Relaxed structures: Pn-3m Cu2O(110) on F-43m SiC(110)

1 cell of Cu2O(110) on 2 of SiC(110), with [001] along [001]; the film is strained by +2.6% and +2.6% in the plane and −4.5% along its normal. The learned potential PET-MAD placed the film on the substrate, for up to three pairs of terminations. DFT then relaxed up to 6 Å on each side of the interface, with the rest of the substrate held and the rest of the film rigid, and the same atoms of each slab alone.

The strained slab of Pn-3m Cu2O(110) alone (32 Cu and 16 O atoms), relaxed in r2SCAN+rVV10:
48
Lattice="0 4.3503 0 -6.1523 0 0 0 0 34.56" pbc="T T F"
Cu -4.341 3.208 6.721
O -5.856 2.073 7.123
O -2.823 4.339 7.128
Cu -1.266 1.034 7.304
Cu -4.339 1.032 7.515
Cu -6.02 3.18 8.612
Cu -2.659 3.221 8.61
Cu -4.343 1.026 10.114
Cu -1.265 1.027 10.059
O -2.8 2.055 10.055
O -5.885 4.347 10.058
Cu -5.88 3.198 11.479
Cu -2.804 3.198 11.48
O -2.805 0.001 12.912
Cu -4.345 1.022 12.911
Cu -1.269 1.025 12.911
O -5.882 2.046 12.911
Cu -5.88 3.198 14.343
Cu -2.804 3.198 14.342
O -5.882 0.001 15.775
Cu -4.345 1.025 15.774
Cu -1.269 1.022 15.773
O -2.806 2.046 15.774
Cu -5.88 3.198 17.205
Cu -2.804 3.198 17.206
O -2.805 0.001 18.638
Cu -4.345 1.022 18.637
Cu -1.269 1.025 18.637
O -5.882 2.046 18.637
Cu -5.88 3.198 20.069
Cu -2.804 3.198 20.068
O -5.882 0.001 21.5
Cu -4.345 1.025 21.5
Cu -1.269 1.022 21.499
O -2.806 2.046 21.5
Cu -5.88 3.198 22.931
Cu -2.804 3.198 22.932
O -2.807 0.046 24.305
Cu -4.331 1.102 24.344
Cu -1.281 1.098 24.346
O -5.883 2.117 24.406
Cu -2.803 3.053 25.593
Cu -5.885 3.312 25.833
Cu -4.418 1.203 27.115
Cu -1.216 1.2 27.118
O -5.892 0.159 27.205
O -2.815 2.129 27.241
Cu -2.821 3.932 27.846
